Relaxed surfaces of Mn2Al5 (P63/mmc)

Miller indices refer to the conventional cell with roughly a = 7.7 Å, c = 7.8 Å. A slab's termination, or an adsorbate's site, needn't be the most stable one. Unless it was free, the lattice is the bulk crystal's, which may come from another functional.

A (0001) slab (40 Al and 16 Mn atoms, net moment 3 μB), relaxed in r2SCAN with the first 24 atoms held:
56
Lattice="7.6275 0 0 -3.8137 6.6056 0 0 0 30.1665" pbc="T T F"
Al 2.269 1.31 11.594
Al 5.358 1.31 11.594
Al 3.814 3.986 11.594
Mn 0 1.555 13.242
Mn 3.814 2.202 13.242
Al -1.507 3.533 13.242
Al 1.507 3.533 13.242
Mn -2.467 5.828 13.242
Mn 2.467 5.828 13.242
Al 0 6.144 13.242
Al 2.269 1.31 14.89
Al 5.358 1.31 14.89
Al 3.814 3.986 14.89
Al 0 0 15.276
Al 0 2.62 15.663
Al -1.545 5.296 15.663
Al 1.545 5.296 15.663
Al 3.814 0.461 17.31
Mn 1.347 0.778 17.31
Mn 6.281 0.778 17.31
Al 2.306 3.072 17.31
Al 5.321 3.072 17.31
Mn 0 4.404 17.31
Mn 3.814 5.05 17.31
Al 0 0 6.963
Al 0 2.456 7.624
Al -1.687 5.378 7.624
Al 1.687 5.378 7.624
Mn 0 4.404 9.018
Al 3.814 0.528 9.118
Al 2.364 3.039 9.118
Al 5.263 3.039 9.118
Mn 1.314 0.759 9.197
Mn 6.314 0.759 9.197
Mn 3.814 5.088 9.197
Al 0 2.648 10.788
Al -1.52 5.281 10.788
Al 1.52 5.281 10.788
Al 0 0 11.235
Al 0 2.636 18.977
Al -1.531 5.288 18.977
Al 1.531 5.288 18.977
Al 0 0 19.321
Al 2.289 1.321 19.806
Al 5.339 1.321 19.806
Al 3.814 3.963 19.806
Mn 0 1.532 21.288
Mn -2.487 5.84 21.288
Mn 2.487 5.84 21.288
Al -1.428 3.579 21.528
Al 1.428 3.579 21.528
Al 0 6.053 21.528
Mn 3.814 2.202 21.608
Al 1.932 1.115 22.758
Al 5.696 1.115 22.758
Al 3.814 4.375 22.758

A (10-11) slab (40 Al and 16 Mn atoms, net moment 1.6 μB), relaxed in r2SCAN with the first 24 atoms held:
56
Lattice="7.6275 0 0 3.8137 10.4802 0 0 0 24.2499" pbc="T T F"
Mn 3.814 3.35 10.132
Al 3.814 0.946 10.478
Al 2.269 5.191 10.478
Al 5.358 5.191 10.478
Al 5.358 10.001 11.008
Al 9.896 10.001 11.008
Al 1.507 2.51 11.165
Al 6.12 2.51 11.165
Al 3.814 7.605 11.344
Mn 6.281 7.406 11.59
Mn 8.974 7.406 11.59
Al 7.627 4.965 11.982
Al 7.627 9.475 12.268
Al 3.814 3.505 12.555
Mn 2.467 1.064 12.947
Mn 5.161 1.064 12.947
Al 7.627 0.865 13.192
Al 2.306 5.96 13.371
Al 5.321 5.96 13.371
Al 5.358 8.949 13.529
Al 9.896 8.949 13.529
Al 1.545 3.279 14.059
Al 6.083 3.279 14.059
Al 7.627 7.524 14.059
Al 7.627 3.242 7.02
Al 7.627 7.424 7.338
Mn 6.301 5.184 7.827
Mn 8.954 5.184 7.827
Al 3.814 5.045 8.082
Al 2.229 2.655 8.323
Al 5.399 2.655 8.323
Al 6.065 10.307 8.325
Al 9.19 10.307 8.325
Al 5.329 7.441 8.748
Al 9.925 7.441 8.748
Al 7.627 1.216 9.08
Mn 3.814 9.257 9.294
Mn 7.627 3.716 9.658
Al 7.627 6.318 9.716
Mn 7.627 8.896 9.744
Mn 7.627 5.138 14.369
Al 3.814 2.16 14.827
Mn 7.627 10.068 14.79
Mn 3.814 4.773 14.963
Mn 3.814 9.655 15.279
Al 3.814 7.226 15.53
Al 1.499 1.031 15.748
Al 6.128 1.031 15.748
Al 5.998 5.781 16.124
Al 9.257 5.781 16.124
Al 6.1 8.627 16.237
Al 9.155 8.627 16.237
Al 7.627 3.448 16.426
Mn 2.5 3.273 16.785
Mn 5.128 3.273 16.785
Al 3.814 0.945 17.175

A (0001) slab (80 Al and 32 Mn atoms), relaxed in r2SCAN:
112
Lattice="7.6275 0 0 0 13.2112 0 0 0 30.5528" pbc="T T F"
Al 0 0.004 6.96
Al 0 2.463 7.631
Al 2.142 12.005 7.622
Al 5.486 12.005 7.622
Al 1.901 5.488 7.801
Al 5.727 5.488 7.801
Al 3.814 8.799 7.801
Mn 0 4.457 8.969
Al 0 7.168 9.038
Mn 3.814 10.951 8.983
Al 3.814 0.523 9.103
Al 2.379 3.055 9.064
Al 5.248 3.055 9.064
Al 1.444 9.619 9.062
Al 6.183 9.619 9.062
Mn 1.315 0.772 9.178
Mn 6.313 0.772 9.178
Mn 0 11.686 9.172
Mn 3.814 5.082 9.29
Mn 2.485 7.361 9.289
Mn 5.142 7.361 9.289
Al 0 2.664 10.737
Al 1.528 5.288 10.777
Al 6.099 5.288 10.777
Al 3.814 9.228 10.788
Al 2.298 11.882 10.75
Al 5.33 11.882 10.75
Al 0 0.001 11.211
Al 3.814 6.601 11.265
Al 2.29 1.32 11.561
Al 5.338 1.32 11.561
Al 3.814 3.966 11.582
Al 1.533 7.921 11.596
Al 6.095 7.921 11.596
Al 0 10.575 11.574
Mn 0 1.557 13.224
Mn 3.814 2.204 13.241
Al 1.507 3.535 13.218
Al 6.121 3.535 13.218
Al 0 6.145 13.24
Mn 0 8.806 13.249
Al 2.305 10.137 13.224
Al 5.322 10.137 13.224
Mn 1.347 12.434 13.222
Mn 6.28 12.434 13.222
Al 3.814 12.751 13.203
Mn 2.466 5.826 13.272
Mn 5.162 5.826 13.272
Mn 3.814 8.16 13.27
Al 2.278 1.316 14.887
Al 5.349 1.316 14.887
Al 3.814 3.979 14.897
Al 1.538 7.92 14.905
Al 6.089 7.92 14.905
Al 0 10.58 14.894
Al 0 0.001 15.256
Al 3.814 6.606 15.3
Al 0 2.628 15.658
Al 1.535 5.291 15.669
Al 6.092 5.291 15.669
Al 3.814 9.238 15.662
Al 2.276 11.898 15.651
Al 5.352 11.898 15.651
Al 3.814 0.462 17.316
Mn 1.348 0.781 17.284
Mn 6.279 0.781 17.284
Al 2.307 3.072 17.338
Al 5.32 3.072 17.338
Mn 0 4.402 17.315
Mn 3.814 5.05 17.332
Mn 2.466 7.384 17.334
Mn 5.161 7.384 17.334
Al 1.508 9.682 17.332
Al 6.119 9.682 17.332
Mn 3.814 11.013 17.308
Mn 0 11.659 17.287
Al 0 7.067 17.353
Al 0 2.641 18.975
Al 1.524 5.287 18.995
Al 6.103 5.287 18.995
Al 3.814 9.243 18.982
Al 2.281 11.897 18.961
Al 5.346 11.897 18.961
Al 0 0.006 19.292
Al 3.814 6.606 19.344
Al 2.285 1.319 19.779
Al 5.342 1.319 19.779
Al 3.814 3.943 19.818
Al 1.516 7.936 19.805
Al 6.111 7.936 19.805
Al 0 10.591 19.769
Mn 0 1.526 21.267
Mn 1.328 12.458 21.268
Mn 6.299 12.458 21.268
Mn 2.499 5.835 21.377
Mn 5.129 5.835 21.377
Mn 3.814 8.132 21.384
Al 1.435 3.553 21.492
Al 6.193 3.553 21.492
Al 0 6.083 21.453
Al 2.37 10.199 21.494
Al 5.258 10.199 21.494
Al 3.814 12.651 21.519
Mn 3.814 2.151 21.587
Mn 0 8.866 21.573
Al 1.913 1.12 22.756
Al 5.714 1.12 22.756
Al 0 11.018 22.755
Al 3.814 4.145 22.925
Al 1.673 7.813 22.933
Al 5.954 7.813 22.933
Al 3.814 6.603 23.596

A (10-11) slab (80 Al and 32 Mn atoms), relaxed in r2SCAN:
112
Lattice="11.1525 0 0 -5.2166 14.3353 0 0 0 24.5366" pbc="T T F"
Al 3.025 1.104 7.025
Al 6.999 2.55 7.335
Al 4.447 9.733 7.344
Mn 2.71 7.702 7.737
Mn 1.81 10.176 7.74
Mn 5.328 0.532 7.8
Mn 4.423 3.021 7.8
Al 3.404 5.297 8.077
Al 0.796 12.466 8.067
Al 10.216 2.062 8.33
Al 1.722 3.011 8.326
Al 9.186 4.981 8.32
Al 7.63 9.233 8.311
Al 6.526 12.17 8.321
Al -1.971 13.145 8.32
Al 0.663 6.037 8.422
Al -0.827 10.119 8.414
Al 7.784 0.382 8.729
Al 6.209 4.711 8.736
Al 5.175 7.537 8.765
Al 3.588 11.888 8.758
Al 1.14 0.423 9.106
Al -1.443 7.583 9.053
Mn 7.42 6.748 9.282
Mn 4.79 13.929 9.311
Mn 0.863 8.426 9.586
Mn 3.487 1.274 9.661
Al 5.941 2.164 9.701
Mn 8.365 3.052 9.749
Al 3.311 9.32 9.685
Mn 5.75 10.202 9.725
Mn -0.796 11.924 10.144
Mn 1.839 4.689 10.167
Al 3.044 6.792 10.449
Al 1.478 11.083 10.435
Al 0.443 13.987 10.442
Al -0.412 3.916 10.482
Al 4.113 3.909 10.456
Al -3.021 11.068 10.454
Al 10.183 1.301 11.038
Al 8.639 5.565 11.033
Al 7.587 8.452 11.018
Al 6.024 12.718 11.024
Al 1.849 2.283 11.211
Al 0.289 6.602 11.196
Al -0.758 9.459 11.185
Al -2.341 13.772 11.198
Al 5.827 6.176 11.313
Al 3.203 13.344 11.311
Mn 4.818 8.431 11.539
Mn 3.898 10.969 11.538
Mn 7.439 1.277 11.556
Mn 6.515 3.809 11.557
Al 2.028 8.858 11.945
Al 4.653 1.695 11.974
Al 8.905 3.251 12.281
Al 6.294 10.397 12.256
Al 2.019 4.79 12.592
Al -0.606 11.953 12.562
Mn 0.149 2.679 12.998
Mn -0.771 5.217 12.997
Mn -2.468 9.839 12.98
Mn -3.392 12.371 12.98
Al 0.844 0.304 13.225
Al -1.78 7.472 13.224
Al 3.758 7.046 13.34
Al 2.198 11.365 13.325
Al 1.171 14.212 13.339
Al 4.804 4.189 13.352
Al 9.175 0.93 13.513
Al 7.613 5.196 13.518
Al 6.56 8.083 13.504
Al 5.016 12.347 13.499
Al 2.569 2.565 14.101
Al 7.068 2.58 14.083
Al 1.003 6.857 14.088
Al -0.066 9.739 14.081
Al 4.458 9.732 14.054
Al -1.613 13.996 14.094
Mn 4.843 1.724 14.393
Mn 2.208 8.959 14.37
Mn 9.45 3.446 14.812
Mn 6.834 10.596 14.788
Al -1.894 11.484 14.836
Al 0.736 4.328 14.852
Mn 0.56 12.375 14.875
Mn 3.184 5.222 14.951
Mn 5.193 14.055 15.225
Mn 7.779 6.9 15.255
Al 2.906 13.225 15.431
Al 5.49 6.065 15.484
Al 0.458 1.76 15.778
Al -1.128 6.111 15.771
Al -2.162 8.937 15.801
Al -3.737 13.267 15.807
Al 4.874 3.528 16.122
Al 3.384 7.611 16.115
Al 6.018 0.502 16.216
Al 8.673 1.478 16.216
Al 7.569 4.415 16.225
Al 6.013 8.667 16.217
Al 2.325 10.637 16.211
Al 4.983 11.586 16.206
Al 3.251 1.182 16.469
Al 0.642 8.351 16.459
Mn -0.377 10.627 16.737
Mn -1.281 13.116 16.736
Mn 2.237 3.472 16.797
Mn 1.337 5.946 16.8
Al -0.4 3.915 17.192
Al -2.952 11.098 17.202
Al 1.022 12.544 17.512
